Relaxed point defects in HfO2 (P42/nmc)

Each is one defect in a periodic cell, named by the atoms that it adds and removes. Nearby atoms may have rearranged, and its site needn't be the most stable one. Unless it was free, the lattice is the bulk crystal's, which may come from another functional.

One O vacancy (Hf20O39, charge +1, atomic moments summing to 0.6 μB), loosely relaxed in r2SCAN:
59
Lattice="3.5767 7.1535 -5.2021 3.5767 7.1535 5.2021 7.1535 -3.5767 -5.2021" pbc="T T T"
O 8.091 4.451 -8.043
O 10.059 2.74 -7.518
O 10.058 6.166 -7.525
Hf 6.239 4.461 -6.479
Hf 9.786 4.449 -6.44
O 8.071 0.807 -5.5
O 8.077 8.023 -5.479
O 11.626 8.013 -5.487
O 8.01 4.481 -5.442
O 6.25 -0.923 -4.923
O 6.261 2.683 -4.922
O 9.795 2.711 -4.915
O 9.839 6.242 -4.92
O 6.272 6.288 -4.926
O 13.379 9.854 -4.934
Hf 8.068 -0.835 -3.929
Hf 4.494 2.591 -3.854
Hf 8.028 2.776 -3.853
Hf 4.454 6.203 -3.928
Hf 8.058 6.326 -3.931
Hf 11.655 6.274 -3.91
Hf 8.069 9.822 -3.94
Hf 11.608 9.852 -3.941
O 4.562 0.795 -2.853
O 8.04 0.955 -2.909
O 4.482 4.412 -2.91
O 7.962 4.572 -2.852
O 11.747 8.09 -2.895
O 8.009 8.069 -2.842
O 2.731 2.63 -2.319
O 6.261 2.684 -2.305
O 9.788 2.736 -2.318
O 9.881 6.301 -2.33
O 6.04 6.353 -2.325
O 6.04 9.779 -2.317
O 9.836 9.837 -2.328
Hf 2.679 0.85 -1.278
Hf 6.295 0.849 -1.34
Hf 2.712 4.452 -1.341
Hf 6.228 4.518 -1.34
Hf 9.844 4.515 -1.275
Hf 9.861 8.059 -1.277
Hf 6.232 11.642 -1.342
Hf 6.311 8.069 -1.237
O 4.472 8.048 -0.355
O 0.897 0.897 -0.257
O 4.472 4.51 -0.286
O 8.021 4.497 -0.277
O 8.027 11.712 -0.299
O 8.088 8.039 -0.242
O 2.722 2.67 0.268
O 6.261 2.684 0.268
O 6.263 6.278 0.281
O 6.304 9.81 0.285
Hf 4.446 6.247 1.289
Hf 8.042 6.194 1.273
O 4.351 4.432 2.307
O 4.473 8.048 2.295
O 6.218 6.218 2.87
